Relaxed structures from a DFT study of the Lu adatom on Al/Lu-terminated L12 Al3Lu(111)

They can include metastable forms and reference structures, such as a clean host or a free molecule. Learned potentials proposed many of the starting structures, and made any amorphous part.

A slab (Al45Lu16), relaxed in r2SCAN with the first 24 atoms held:
61
Lattice="8.8245 5.0948 0 -8.8245 5.0948 0 0 0 25" pbc="T T F"
Lu -2.941 1.698 6.5
Al 0 1.698 6.5
Lu 2.942 1.698 6.5
Al -7.354 4.246 6.5
Al -4.412 4.246 6.5
Al -1.471 4.246 6.5
Al 1.471 4.246 6.5
Al 4.412 4.246 6.5
Al 7.354 4.246 6.5
Al -2.941 6.793 6.5
Lu 0 6.793 6.5
Al 2.942 6.793 6.5
Lu 0 0 8.902
Al -4.412 2.547 8.902
Al -1.471 2.547 8.902
Al 1.471 2.547 8.902
Al 4.412 2.547 8.902
Al -5.883 5.095 8.902
Lu -2.942 5.095 8.902
Al 0 5.095 8.902
Lu 2.942 5.095 8.902
Al 5.883 5.095 8.902
Al -1.471 7.642 8.902
Al 1.471 7.642 8.902
Al -1.459 0.846 11.313
Al 1.482 0.855 11.327
Al -2.945 3.408 11.313
Lu -0.006 3.4 11.325
Al 2.942 3.384 11.327
Lu 5.889 3.4 11.325
Al -1.482 5.941 11.313
Al 1.479 5.935 11.313
Al 4.404 5.936 11.313
Al -4.423 5.95 11.327
Al 0.003 8.503 11.313
Lu 2.942 8.485 11.325
Lu -2.941 1.698 13.676
Al -0.012 1.717 13.745
Al -4.423 4.226 13.745
Al 1.448 4.247 13.745
Al 4.434 4.247 13.745
Al -2.929 6.811 13.745
Lu 0 6.793 13.677
Al 1.481 9.321 13.745
Lu 2.942 1.698 13.807
Al -1.468 4.244 13.773
Al 7.35 4.243 13.773
Al 2.942 6.797 13.773
Al 1.211 2.697 16.122
Al 4.673 2.698 16.12
Al -5.883 4.795 16.122
Lu 0.066 0.038 16.167
Al -1.52 2.578 16.229
Lu 2.942 5.018 16.167
Lu -3.008 5.133 16.167
Al -0.051 5.122 16.23
Al 5.935 5.123 16.23
Al 1.473 7.584 16.23
Al 4.411 7.584 16.23
Al -1.42 7.673 16.231
Lu 2.944 1.7 18.161

A slab (Al45Lu16), relaxed in r2SCAN with the first 24 atoms held:
61
Lattice="8.8245 5.0948 0 -8.8245 5.0948 0 0 0 25" pbc="T T F"
Lu -2.941 1.698 6.5
Al 0 1.698 6.5
Lu 2.942 1.698 6.5
Al -7.354 4.246 6.5
Al -4.412 4.246 6.5
Al -1.471 4.246 6.5
Al 1.471 4.246 6.5
Al 4.412 4.246 6.5
Al 7.354 4.246 6.5
Al -2.941 6.793 6.5
Lu 0 6.793 6.5
Al 2.942 6.793 6.5
Lu 0 0 8.902
Al -4.412 2.547 8.902
Al -1.471 2.547 8.902
Al 1.471 2.547 8.902
Al 4.412 2.547 8.902
Al -5.883 5.095 8.902
Lu -2.942 5.095 8.902
Al 0 5.095 8.902
Lu 2.942 5.095 8.902
Al 5.883 5.095 8.902
Al -1.471 7.642 8.902
Al 1.471 7.642 8.902
Al -1.465 0.847 11.314
Al 1.466 0.846 11.318
Lu -5.883 3.396 11.326
Al -2.941 3.402 11.318
Lu 0 3.396 11.326
Al 2.94 3.403 11.314
Lu 5.883 3.396 11.341
Al -4.407 5.94 11.314
Al -1.475 5.94 11.314
Al 1.476 5.941 11.318
Al 4.407 5.942 11.314
Al 0.002 8.497 11.314
Lu -2.942 1.707 13.701
Lu 2.934 1.694 13.701
Al 4.402 4.251 13.735
Al 7.364 4.251 13.735
Al -2.941 6.781 13.735
Lu 0.008 6.788 13.701
Al -0.002 1.723 13.773
Al -4.435 4.234 13.773
Al -1.448 4.235 13.773
Al 1.45 4.231 13.773
Al 2.944 6.818 13.773
Al 1.492 9.326 13.773
Al -4.455 2.597 16.22
Al -1.427 2.597 16.22
Al 1.406 2.559 16.22
Al -5.904 5.032 16.219
Al 0.022 5.031 16.219
Lu -2.941 5.137 16.17
Lu 2.979 5.073 16.17
Al 5.884 5.199 16.156
Al -4.502 7.59 16.155
Al -1.38 7.59 16.156
Al 1.537 7.655 16.219
Lu -0.036 10.167 16.171
Lu 5.883 3.397 18.339
